Relaxed structures: Fm-3m Ag(110) on Pm-3m CoAl(110)

2 cells of Ag(110) on 2 of CoAl(110), with [1-12] along [1-11]; the film is strained by −2.4% and −2.4% in the plane and +2.9% along its normal. The learned potential PET-MAD placed the film on the substrate, for up to three pairs of terminations. DFT then relaxed up to 6 Å on each side of the interface, with the rest of the substrate held and the rest of the film rigid, and the same atoms of each slab alone.

The interface (Ag16Al12Co12), relaxed in r2SCAN+rVV10:
40
Lattice="2.8165 3.9832 0 -2.8165 3.9832 0 0 0 35.84" pbc="T T F"
Al -1.408 3.988 6.72
Al 1.409 3.988 6.72
Co 0.001 1.994 6.878
Co 0.001 5.977 6.878
Al -1.408 1.991 8.769
Al 1.408 1.991 8.769
Co -2.816 3.982 8.815
Co 0 3.982 8.815
Co 0 1.992 10.773
Al -1.409 3.983 10.763
Al 1.408 3.983 10.763
Co 0 5.975 10.773
Co 0 0 12.756
Al -1.408 1.992 12.767
Al 1.408 1.992 12.767
Co 0 3.983 12.756
Co 0 1.992 14.744
Co 0 5.975 14.744
Al -1.408 3.984 14.756
Al 1.408 3.984 14.756
Co 0 0.001 16.676
Co 0 3.984 16.676
Al -1.408 1.993 16.834
Al 1.408 1.993 16.834
Ag -1.408 3.991 18.904
Ag 1.408 3.992 18.904
Ag 0 5.984 20.35
Ag 0 2 20.35
Ag -1.409 3.993 21.813
Ag 1.408 3.993 21.813
Ag -0.001 2.002 23.296
Ag -0.001 5.985 23.296
Ag -1.41 3.994 24.75
Ag 1.407 3.994 24.75
Ag 0.002 2.002 26.222
Ag 0.002 5.985 26.222
Ag -1.41 3.994 27.744
Ag 1.407 3.994 27.744
Ag -0.003 2.002 29.138
Ag -0.003 5.985 29.138

The strained slab of Fm-3m Ag(110) alone (Ag16), relaxed in r2SCAN+rVV10:
16
Lattice="2.8165 3.9832 0 -2.8165 3.9832 0 0 0 24" pbc="T T F"
Ag -1.408 4.002 6.863
Ag 1.408 4.002 6.863
Ag 0 2.01 8.257
Ag 0 5.994 8.257
Ag -1.409 4.002 9.801
Ag 1.408 4.002 9.801
Ag -0.001 2.01 11.275
Ag -0.002 5.993 11.275
Ag -1.411 4.001 12.745
Ag 1.406 4.001 12.745
Ag 0.001 2.009 14.218
Ag 0.001 5.992 14.218
Ag -1.411 4.001 15.739
Ag 1.406 4.001 15.739
Ag -0.005 2.009 17.134
Ag -0.005 5.992 17.134
